Relaxed point defects in AsS (P21/c)

Each is one defect in a periodic cell, named by the atoms that it adds and removes. Nearby atoms may have rearranged, and its site needn't be the most stable one. Unless it was free, the lattice is the bulk crystal's, which may come from another functional.

Ge in place of one As atom (As31GeS32, charge +1), loosely relaxed in r2SCAN+rVV10:
64
Lattice="-3.9226 0 8.9225 -9.2777 0 -8.9596 0 -13.5751 0" pbc="T T T"
As -7.683 -5.007 -7.068
S -9.526 -10.511 -6.773
S -7.692 -7.189 -6.431
As -6.294 -11.883 -6.065
S -9.71 -0.089 -5.884
As -9.816 -7.387 -5.754
S -8.05 -3.94 -5.178
As -10.499 -11.702 -5.127
Ge -10.136 -4.873 -5.025
As -5.939 -9.003 -4.12
As -5.376 -1.895 -3.798
S -7.996 -9.67 -3.527
As -6.089 -6.504 -3.415
S -6.182 -13.497 -3.075
As -9.528 -1.717 -2.87
S -8.183 -6.492 -2.606
S -11.482 -9.788 -2.367
S -4.93 -9.868 -2.314
S -6.291 -3.091 -2.133
S -9.688 -13.281 -1.884
S -3.1 -13.254 -1.907
As -8.287 -8.517 -1.616
S -5.101 -6.698 -1.408
S -11.562 -6.64 -1.256
As -11.772 -13.315 -1.066
As -5.18 -13.284 -1.071
S -9.832 -2.902 -0.988
S -3.216 -2.86 -0.963
As -5.895 -8.679 -0.671
As -12.429 -8.649 -0.683
As -11.889 -2.264 -0.384
As -5.27 -2.212 -0.345
As -7.898 -11.376 0.35
As -1.298 -11.316 0.37
As -7.418 -4.929 0.64
As -0.786 -4.93 0.745
S -9.961 -10.733 0.943
S -3.333 -10.63 0.987
As -7.991 -0.306 1.063
As -1.431 -0.256 1.059
S -1.576 -7.018 1.25
S -8.212 -6.903 1.387
As -5.01 -5.08 1.538
S -10.076 -0.341 1.891
S -3.508 -0.252 1.899
S -6.897 -10.501 2.152
S -1.875 -3.732 2.242
S -8.346 -3.722 2.291
S -5.11 -7.099 2.533
As -3.627 -11.806 2.878
S -7.004 -0.095 3.074
As -7.184 -7.092 3.38
S -5.264 -3.93 3.457
As -7.817 -11.702 3.807
As -7.305 -4.59 4.088
As -3.165 -8.795 4.827
As -2.649 -1.868 5.125
S -5.246 -9.477 5.299
As -3.23 -6.327 5.696
S -3.472 -13.487 5.872
As -6.889 -1.713 6.047
S -5.364 -6.319 6.434
S -3.614 -3.079 6.751
As -5.519 -8.41 7.252

Ge in place of one As atom (As31GeS32, atomic moments summing to 0.6 μB), loosely relaxed in r2SCAN+rVV10:
64
Lattice="-3.9226 0 8.9225 -9.2777 0 -8.9596 0 -13.5751 0" pbc="T T T"
Ge -7.587 -4.994 -7.282
S -9.573 -10.501 -6.804
S -7.633 -7.126 -6.362
As -6.309 -11.86 -6.076
S -9.698 -0.097 -5.892
As -9.717 -7.087 -5.628
S -7.886 -3.851 -5.308
As -10.51 -11.704 -5.158
As -9.927 -4.568 -4.879
As -5.963 -9.007 -4.14
As -5.373 -1.88 -3.81
S -8.011 -9.665 -3.52
As -6.079 -6.512 -3.435
S -6.185 -13.481 -3.089
As -9.545 -1.689 -2.879
S -8.156 -6.484 -2.592
S -11.527 -9.86 -2.326
S -4.935 -9.876 -2.341
S -6.308 -3.075 -2.157
S -3.104 -13.263 -1.917
S -9.719 -13.243 -1.904
As -8.282 -8.512 -1.613
S -11.648 -6.681 -1.417
S -5.07 -6.7 -1.424
As -11.805 -13.292 -1.086
As -5.184 -13.279 -1.082
S -9.827 -2.852 -0.978
S -3.242 -2.864 -0.967
As -5.872 -8.674 -0.693
As -12.47 -8.648 -0.685
As -11.893 -2.23 -0.384
As -5.295 -2.204 -0.36
As -7.909 -11.37 0.331
As -1.304 -11.363 0.35
As -7.361 -4.944 0.611
As -0.74 -4.904 0.628
S -9.962 -10.716 0.934
S -3.359 -10.713 0.95
As -8.021 -0.297 1.043
As -1.42 -0.291 1.06
S -1.508 -6.895 1.343
S -8.144 -6.919 1.352
As -4.961 -5.062 1.557
S -10.1 -0.319 1.881
S -3.5 -0.317 1.895
S -6.894 -10.504 2.132
S -8.354 -3.756 2.249
S -1.697 -3.715 2.27
S -5.073 -7.088 2.541
As -3.634 -11.86 2.86
S -7.019 -0.098 3.05
As -7.155 -7.099 3.369
S -5.285 -3.905 3.457
As -7.826 -11.702 3.782
As -7.321 -4.602 4.066
As -3.229 -8.977 4.821
As -2.664 -1.881 5.12
S -5.295 -9.629 5.39
As -3.336 -6.477 5.521
S -3.501 -13.496 5.855
As -6.889 -1.722 6.043
S -5.43 -6.449 6.33
S -3.602 -3.091 6.759
As -5.58 -8.48 7.299

Ge in place of one As atom (As31GeS32, charge -1), relaxed in r2SCAN+rVV10:
64
Lattice="-3.9226 0 8.9225 -9.2777 0 -8.9596 0 -13.5751 0" pbc="T T T"
As -7.62 -5.057 -7.271
S -9.561 -10.525 -6.825
S -7.801 -7.096 -6.301
As -6.304 -11.866 -6.083
S -9.695 -0.124 -5.872
As -9.894 -6.981 -5.467
S -7.89 -3.847 -5.436
As -10.494 -11.714 -5.169
Ge -10.022 -4.442 -4.748
As -5.979 -9.005 -4.154
As -5.382 -1.88 -3.839
S -8.003 -9.685 -3.494
As -6.115 -6.506 -3.47
S -6.191 -13.485 -3.098
As -9.595 -1.816 -2.906
S -8.167 -6.494 -2.575
S -4.923 -9.859 -2.361
S -11.525 -9.854 -2.349
S -6.304 -3.082 -2.187
S -9.691 -13.304 -1.932
S -3.109 -13.254 -1.936
As -8.258 -8.517 -1.594
As -1.663 -8.488 -1.588
S -5.072 -6.678 -1.462
S -11.657 -6.673 -1.445
As -11.778 -13.289 -1.126
As -5.184 -13.281 -1.094
S -3.226 -2.852 -1.001
S -9.872 -2.887 -0.946
As -12.458 -8.636 -0.698
As -5.834 -8.648 -0.704
As -11.921 -2.203 -0.365
As -5.28 -2.213 -0.392
As -7.92 -11.377 0.31
As -1.278 -11.419 0.338
As -7.291 -4.913 0.639
As -0.741 -4.875 0.707
S -9.966 -10.72 0.928
S -3.335 -10.748 0.926
As -8.028 -0.3 1.021
As -1.406 -0.346 1.078
S -8.122 -6.871 1.379
S -1.552 -6.856 1.439
As -4.883 -5.091 1.581
S -10.099 -0.325 1.876
S -3.493 -0.343 1.906
S -6.896 -10.501 2.107
S -8.227 -3.698 2.276
S -1.701 -3.616 2.258
S -5.049 -7.115 2.562
As -3.615 -11.874 2.848
S -7.016 -0.096 3.029
As -7.133 -7.075 3.39
S -5.159 -3.936 3.488
As -7.817 -11.7 3.762
As -7.222 -4.572 4.078
As -3.243 -8.985 4.797
As -2.687 -1.943 5.128
S -5.3 -9.644 5.425
As -3.371 -6.485 5.505
S -3.493 -13.5 5.829
As -6.895 -1.709 6.009
S -5.455 -6.466 6.353
S -3.662 -3.078 6.801
